Relaxed structures from a DFT study of an O vacancy near the interface of amorphous Al2O3 on amorphous InGaZn4O7

They can include metastable forms and reference structures, such as a clean host or a free molecule. Learned potentials proposed many of the starting structures, and made any amorphous part.

A periodic cell (Al104Ga22In22O309Zn88, charge +2), relaxed in HSE06:
545
Lattice="11 11 0 -11 11 0 0 0 25.5228" pbc="T T T"
Zn 3.597 4.388 0.038
O -8.8 11.32 0.035
Al 3.624 12.345 0.032
Zn 3.578 15.393 0.028
Al -7.361 12.347 0.054
Zn 0.567 1.325 0.188
O -2.425 7.768 0.171
Zn 0.57 12.354 0.174
O -5.453 14.905 0.157
O 5.525 14.882 0.161
O -2.424 18.76 0.17
Al -0.293 4.583 0.33
Zn 2.281 6.951 0.322
Zn -5.9 8.65 0.343
Al -0.293 15.595 0.309
Zn 2.259 17.969 0.344
Zn -0.465 7.901 0.403
Zn 5.109 8.631 0.358
Zn -0.461 18.925 0.373
Ga -4.333 11.509 0.486
Ga 6.652 11.497 0.495
In -3.41 5.837 0.647
O -3.981 9.739 0.564
O 7.019 9.73 0.564
In -3.415 16.828 0.642
O -7.784 8.838 0.77
O 3.214 8.828 0.758
O 3.011 5.611 1.426
O -4.982 7.215 1.402
O 6.034 7.196 1.42
Zn -2.368 13.331 1.393
Zn 8.627 13.292 1.405
O 3.004 16.612 1.425
O -7.017 12.871 1.71
O 3.957 12.867 1.691
O -0.563 1.555 1.829
O -0.561 12.57 1.815
O -3.221 3.978 2.047
O -0.126 4.486 2.114
O 0.861 7.612 2.096
In -3.261 8.456 2.105
In 7.755 8.458 2.103
O -4.106 12.373 2.098
O 6.866 12.358 2.105
O -3.224 15.013 2.059
O -0.116 15.484 2.092
O 0.87 18.61 2.071
In 5.735 14.201 2.242
In -5.264 14.2 2.255
Zn -6.528 6.54 2.359
Zn 4.473 6.53 2.37
Zn 1.363 5.716 2.549
O -2.349 6.59 2.552
Zn -8.642 8.893 2.605
Zn 2.363 8.901 2.58
Zn 1.363 16.712 2.56
O -2.283 17.622 2.59
Zn -0.331 10.911 2.773
Zn 10.71 10.907 2.81
O -1.479 9.358 2.969
O 1.66 10.689 3.039
Ga -7.941 11.959 3.045
Ga 3.046 11.971 3.035
O -1.476 20.376 2.962
Zn 0.328 2.806 3.146
O -9.318 10.684 3.062
Zn 0.326 13.82 3.151
O -6.115 15.877 3.303
O 4.897 15.89 3.29
Zn -0.518 7.689 3.522
Zn -0.536 18.677 3.489
In -2.085 4.826 3.634
O -7.214 7.903 3.629
O 3.785 7.914 3.613
O 6.941 9.57 3.634
O -4.054 9.569 3.651
In -2.072 15.844 3.657
O 2.175 2.448 3.791
O -6.584 11.009 3.835
Zn -4.669 11.632 3.832
O 2.167 13.444 3.806
O 4.369 11.024 3.864
Zn 6.281 11.639 3.85
O 1.942 5.474 4.439
Zn 5.269 8.949 4.432
Zn -5.746 8.96 4.44
O -5.455 13.526 4.368
O 5.516 13.549 4.354
O 1.94 16.443 4.452
In 3.429 3.88 4.589
Ga -2.37 9.983 4.615
Ga 8.623 9.996 4.601
In 3.462 14.865 4.56
O -0.809 3.405 4.68
O -0.8 14.429 4.676
Zn -5.258 5.723 4.846
O -0.753 11.163 4.786
O 10.262 11.154 4.802
Zn -5.259 16.736 4.835
O 0.924 19.366 4.82
O 0.915 8.413 4.875
O -1.059 6.327 5.021
Zn 2.595 7.325 5.069
Zn 1.042 10.374 5.072
O -1.062 17.321 5.094
Zn 2.601 18.286 5.08
Zn -9.967 10.32 5.165
O -3.439 5.011 5.289
O -3.442 16.028 5.298
O -3.356 11.385 5.391
O 7.635 11.405 5.359
O -4.668 7.372 5.577
O 6.322 7.374 5.584
In 0.36 4.847 5.72
Zn -6.709 11.531 5.698
O -2.103 8.627 5.843
Zn 4.192 11.457 5.753
In 0.366 15.846 5.766
O -2.101 19.639 5.825
Ga -2.892 6.844 5.92
Zn 9.364 12.532 5.92
Zn -1.621 12.503 5.966
Ga -2.902 17.881 5.956
O 4.61 4.638 6.069
O 4.593 15.637 6.076
O -6.014 9.722 6.228
O 5.035 9.735 6.194
O 2.33 11.22 6.25
O -8.572 11.273 6.172
In -4.564 14.247 6.162
In 6.389 14.211 6.188
In -0.25 18.962 6.546
In -0.254 7.955 6.581
O 1.748 3.58 6.676
O 1.67 14.603 6.807
Zn 1.441 1.668 6.937
O 3.192 7.718 6.862
Zn -4.409 10.731 6.912
Zn 6.585 10.78 6.906
O 3.209 18.678 6.876
O -5.606 12.447 7.061
O 5.311 12.438 7.057
Zn 1.458 12.673 7.089
O 8.124 13.426 7.143
O -2.837 13.479 7.146
Zn -5.699 8.07 7.224
Zn 5.263 8.123 7.219
Zn -8.157 9.598 7.339
O 0.503 6.146 7.429
O 0.789 20.482 7.416
Zn 2.684 9.574 7.468
O 0.492 17.208 7.484
O -0.339 1.458 7.589
O -0.366 12.445 7.648
O -2.341 6.827 7.75
O 0.701 9.365 7.673
O -2.395 17.911 7.814
Zn 4.608 5.095 7.955
Zn 4.583 16.072 7.981
O -4.811 15.03 8.2
O 6.158 14.987 8.208
Zn 2.246 6.802 8.25
Zn 2.267 17.829 8.308
Zn -1.381 2.813 8.536
Ga 1.878 3.82 8.516
O 5.517 6.748 8.539
O -4.244 9.586 8.454
O 6.69 9.623 8.457
Zn -6.84 12.175 8.544
O -5.471 6.703 8.552
Zn 4.144 12.188 8.606
Zn -1.357 13.864 8.556
Zn -0.001 21.784 8.561
Zn -0.031 10.812 8.689
Zn -4.128 13.29 8.722
Ga 1.851 14.857 8.65
Zn -3.77 5.575 8.83
Zn 6.906 13.299 8.789
Zn -3.777 16.648 8.768
Zn -0.849 5.685 8.941
O -7.161 10.284 8.898
O 3.744 10.3 8.945
O -8.467 13.145 8.947
O 2.481 13.141 8.98
Zn -0.811 16.758 8.963
O 3.042 5.093 9.11
In -2.657 8.452 9.133
O 3.035 16.149 9.172
O -2.295 4.397 9.345
In 8.19 8.493 9.28
O -2.287 15.507 9.329
O 0.319 3.982 9.432
O 0.285 15.042 9.568
O -1.59 10.133 9.745
O 9.523 10.057 9.683
O 2.324 7.694 9.908
O -5.414 12.376 9.932
O 2.164 18.789 9.948
O 5.627 12.328 9.976
Zn -5.3 10.194 10.054
Zn 5.607 10.228 10.071
O 8.49 12.936 10.072
O -2.561 13.06 10.082
O -9.815 10.95 10.172
O -0.664 7.11 10.257
O 1.07 10.987 10.318
O -3.515 7.085 10.428
Zn -5.502 7.23 10.409
Zn 5.37 7.312 10.358
O -0.695 17.988 10.47
In -8.141 9.611 10.622
O -3.595 18.01 10.555
In 2.739 9.62 10.703
Ga 8.517 11.264 10.802
Ga -2.528 11.386 10.827
Ga 0.976 7.26 11.041
In -8.922 12.693 10.972
Ga -2.724 14.717 10.964
Ga -2.667 3.6 11.093
Zn 3.307 5.065 11.15
In 2.033 12.707 11.059
O -6.27 8.828 11.227
O 7.25 10.052 11.239
Ga 0.97 18.239 11.193
O 4.679 8.87 11.261
O 6.523 14.849 11.348
Zn 3.409 16.091 11.284
Zn -0.111 21.115 11.329
Zn 0.276 4.325 11.393
O -3.95 10.491 11.44
Ga -5.67 13.362 11.428
Ga 5.324 13.432 11.409
O -4.498 14.804 11.434
Zn -0.311 10.015 11.458
O 3.637 14.164 11.547
Zn 0.214 15.434 11.585
O -7.343 14.16 11.668
O -1.516 4.873 11.837
Zn -2.1 6.955 11.769
Zn -2.104 17.785 11.833
O 4.732 6.155 11.869
O -7.741 11.251 11.912
O 3.367 11.295 11.863
O 1.571 5.729 12.008
O -6.09 6.136 11.975
O 1.098 8.8 12.035
O -1.714 15.804 12.065
O 1.645 16.746 12.106
O 0.604 2.551 12.152
O 9.652 11.223 12.244
O -1.342 11.478 12.206
O 0.606 13.666 12.246
O 0.784 19.734 12.2
Zn -4.767 16.332 12.567
O -1.658 8.689 12.668
Zn -4.579 5.246 12.787
O 8.366 13.5 12.815
Zn -6.235 7.872 12.991
Zn 4.612 7.865 12.975
Zn 7.511 9.412 13.02
Zn -3.294 9.639 13.026
Ga -0.939 1.847 13.132
O -5.561 12.532 13.139
O 5.569 12.552 13.116
Ga -0.93 12.939 13.27
O -2.762 13.54 13.289
Al 4.044 11.485 13.449
Al -7.06 11.489 13.486
O -2.243 18.872 13.498
O -3.053 6.249 13.598
Zn -0.03 8.592 13.703
Zn -1.434 5.2 13.775
O 2.905 7.489 13.848
Zn -0.235 19.397 13.835
Al 1.836 6.067 13.917
O 3.05 18.55 13.855
Zn -6.918 14.207 13.954
Zn -2.232 15.386 13.99
O 0.068 6.641 14.124
O -4.578 8.42 14.139
Ga 7.067 13.301 14.107
Zn 4.293 14.22 14.069
Al 2.062 17.082 14.058
Zn 1.395 2.589 14.173
O 2.575 4.414 14.185
O 6.189 8.244 14.151
Zn 1.544 13.655 14.174
O 2.743 15.428 14.248
O -3.852 16.445 14.23
O 3.161 12.641 14.321
O 6.207 14.992 14.324
O 0.045 1.133 14.447
O -0.608 3.619 14.365
O 4.163 9.943 14.386
O -6.79 9.975 14.381
O 0.213 12.15 14.409
O -7.935 12.625 14.435
Ga -4.093 12.837 14.383
O 0.382 17.674 14.403
O 7.127 10.602 14.542
O -0.563 14.679 14.476
O -3.815 10.848 14.66
O 1.178 20.564 14.83
O 1.213 9.554 14.909
Al -3.45 18.253 14.945
Al -3.38 7.32 14.99
Al 2.822 8.83 14.976
Al -8.194 8.901 14.954
Al 5.747 9.728 15.3
Al -5.215 9.792 15.288
O -5.461 14.008 15.413
Al -10.722 10.874 15.578
Al 0.375 10.965 15.609
O 7.804 12.782 15.719
O -1.83 7.776 15.838
O 1.645 6.052 15.856
O 9.618 10.165 15.921
Al -4.883 15.948 15.913
O 4.332 5.324 15.991
Al -0.03 6.736 15.971
O -1.288 10.367 16.003
Al 8.061 11.046 15.964
O -3.065 12.859 15.988
Al 5.962 15.703 16.049
O 4.467 16.656 16.019
Al -0.409 3.696 16.086
Al 2.62 4.591 16.065
O 4.603 14.2 16.138
O 2.061 17.036 16.084
O 1.361 3.262 16.202
Al -2.831 11.167 16.168
Al -0.149 14.799 16.158
Al 3.063 15.399 16.163
Al 0.43 17.669 16.172
O -2.063 18.39 16.233
O -4.043 6.316 16.258
O 6.496 6.644 16.268
O 1.56 14.243 16.251
O -1.006 5.349 16.513
O -5.588 11.184 16.546
O 3.248 8.259 16.586
O -7.804 8.463 16.593
O 5.309 11.144 16.584
O -4.579 8.897 16.692
O 6.64 9.079 16.733
O -3.312 15.411 16.741
O -0.57 16.397 16.794
Al -5.962 12.876 16.919
O -3.605 4.042 16.982
Al -1.216 8.937 17.039
O -10.119 11.514 17.02
Al -1.323 19.783 17.048
O 0.349 8.12 17.102
O 0.894 11.542 17.098
Al 4.817 12.771 17.128
O 0.362 19.192 17.119
O -1.188 2.75 17.27
O -1.015 13.877 17.295
Al 1.627 1.977 17.431
Al 3.634 6.405 17.445
Al 3.529 17.463 17.383
Al -2.544 5.345 17.513
Al -2.884 13.787 17.524
Al -2.23 16.652 17.489
Al 1.617 13.001 17.556
Al 7.938 13.374 17.551
O -7.603 12.658 17.714
O 2.971 4.69 17.832
Al -4.574 7.465 17.821
Al 6.441 7.539 17.825
Al 1.958 8.542 17.844
O -3.258 10.901 17.847
O 7.777 11.2 17.751
Al 1.973 19.695 17.878
Al -4.917 10.255 18.016
Al 6.135 10.335 18.022
O 3.279 12.511 17.954
O 3.151 15.688 17.952
O -4.804 13.626 18.064
O 6.135 13.311 18.221
O -5.956 6.551 18.426
O 5.076 6.522 18.46
O -3.219 6.606 18.589
O 2.489 7.106 18.632
O -3.211 17.657 18.6
O 2.479 18.211 18.624
O -1.462 9.43 18.709
O -1.566 20.43 18.683
O 2.265 9.97 18.801
O -8.675 10.14 18.796
O 1.122 2.878 18.864
O 5.905 8.852 19.031
O 1.141 13.951 18.958
O -1.84 15.595 19.04
Al -0.816 3.065 19.105
O -1.805 4.591 19.06
O -5.085 8.837 19.07
O -2.207 12.937 19.071
Al -0.757 14.107 19.118
Al 3.349 11.296 19.234
Al -7.603 11.514 19.174
O 8.766 12.937 19.209
Al -2.039 11.165 19.269
Al 8.974 11.173 19.279
O -5.846 11.264 19.281
Al 2.47 4.115 19.404
O 5.114 11.16 19.36
Al 2.544 15.177 19.498
Al -5.256 14.137 19.684
Al 5.76 14.101 19.73
O -7.075 14.087 20.029
O 0.789 19.485 20.048
O -4.524 4.697 20.054
O 1.182 5.238 20.064
Al -2.781 5.614 20.145
Al -5.783 5.939 20.073
Al 5.231 5.945 20.117
O 0.771 8.377 20.129
Al -0.956 8.488 20.087
O 3.971 14.114 20.13
O -4.523 15.706 20.074
O 1.169 16.309 20.057
Al -2.796 16.641 20.125
Al -0.945 19.536 20.065
O 10.698 11.265 20.23
Al 2.084 6.907 20.338
O -0.302 11.266 20.262
Al 2.076 17.96 20.324
Al 1.203 10.118 20.402
Al -9.75 10.21 20.36
O -1.645 6.989 20.477
O -1.585 18.002 20.455
Al -5.969 8.656 20.586
Al 5.035 8.663 20.567
O -3.222 10.827 20.579
O 7.758 10.78 20.558
O 3.597 16.597 20.645
O 3.614 5.575 20.652
O -8.515 11.519 20.735
O 2.465 11.38 20.762
O -0.403 3.021 20.927
Al -4.867 11.392 20.874
Al 6.126 11.363 20.909
O -0.457 14.058 20.947
O 3.321 8.323 20.975
O -7.687 8.355 20.983
O -5.103 13.116 21.111
O -5.137 7.177 21.188
O 5.883 7.201 21.184
O 5.943 13.09 21.168
Al 0.63 4.336 21.438
Al 0.588 15.396 21.417
O -5.708 10.03 21.63
O -1.435 20.206 21.642
Al -0.229 1.42 21.662
O -1.451 9.188 21.654
O 5.302 9.988 21.666
Al -0.232 12.446 21.659
Al -6.776 13.665 21.817
Al 4.297 13.635 21.855
O -2.599 5.532 22.023
O 2.192 14.786 22.039
O -2.613 16.575 22
O 2.253 3.726 22.058
O 1.855 6.607 22.133
O 1.843 17.657 22.128
Al -1.96 7.28 22.196
Al -2.564 10.5 22.23
Al 8.42 10.478 22.224
Al -1.94 18.308 22.172
O -10.014 10.107 22.297
O 0.975 10.052 22.344
Al 3.32 5.335 22.513
Al -8.62 11.345 22.537
O -1.735 12.14 22.526
O 9.252 12.126 22.506
Al 3.301 16.345 22.506
Al 2.367 11.309 22.552
Al -8.015 8.082 22.746
Al 2.991 8.065 22.74
O 3.974 12.143 22.753
O -7.02 12.172 22.752
O -6.261 15.09 22.804
O 4.727 15.086 22.828
O 1.085 1.617 22.938
O 1.099 12.614 22.907
O -0.208 15.85 22.948
O -0.175 4.79 22.963
O -3.349 7.923 23.013
O 7.664 7.955 22.991
O 6.849 11.327 22.975
O -4.151 11.357 22.969
Al -5.013 7.223 23.079
Al 6.002 7.236 23.072
O -6.777 6.842 23.16
O 4.237 6.836 23.158
Al -2.016 4.572 23.338
O -0.548 7.479 23.27
Al -2.034 15.611 23.322
O -0.54 18.519 23.267
Al -0.351 20.336 23.332
Al -0.368 9.3 23.352
Al -5.922 10.596 23.367
Al 5.073 10.562 23.386
O -3.421 14.399 23.382
O 7.578 14.379 23.408
O 3.271 9.846 23.483
O -7.733 9.874 23.478
Al -3.079 12.681 23.533
Al 7.918 12.657 23.537
Al 0.837 6.345 23.645
Al 0.833 17.37 23.639
Al 1.672 3.256 23.785
Al 1.666 14.268 23.752
O -2.024 9.951 23.888
O 8.986 9.957 23.885
Al -4.936 15.227 23.983
Al 6.062 15.219 24.002
O 2.307 5.088 24.089
O -5.227 8.89 24.065
O 5.78 8.871 24.083
O 2.296 16.102 24.082
O -4.457 5.883 24.215
O 1.949 7.865 24.199
O -4.436 16.89 24.194
O 1.952 18.887 24.211
Al -3.285 8.893 24.545
Al 7.726 8.895 24.544
O -7.961 13.731 24.774
O 3.022 13.733 24.755
Al -8.856 9.59 25
Al 2.128 9.571 24.989
O 0.322 20.575 25.043
O 0.414 3.157 25.104
O -1.901 4.75 25.116
O 0.311 9.532 25.063
O -5.934 11.424 25.075
O 5.055 11.411 25.077
O 0.399 14.17 25.063
O -1.911 15.753 25.11
O -2.973 12.494 25.258
O 8.023 12.467 25.263
O 0.373 6.148 25.418
O 0.36 17.164 25.403
O 2.182 11.315 25.516
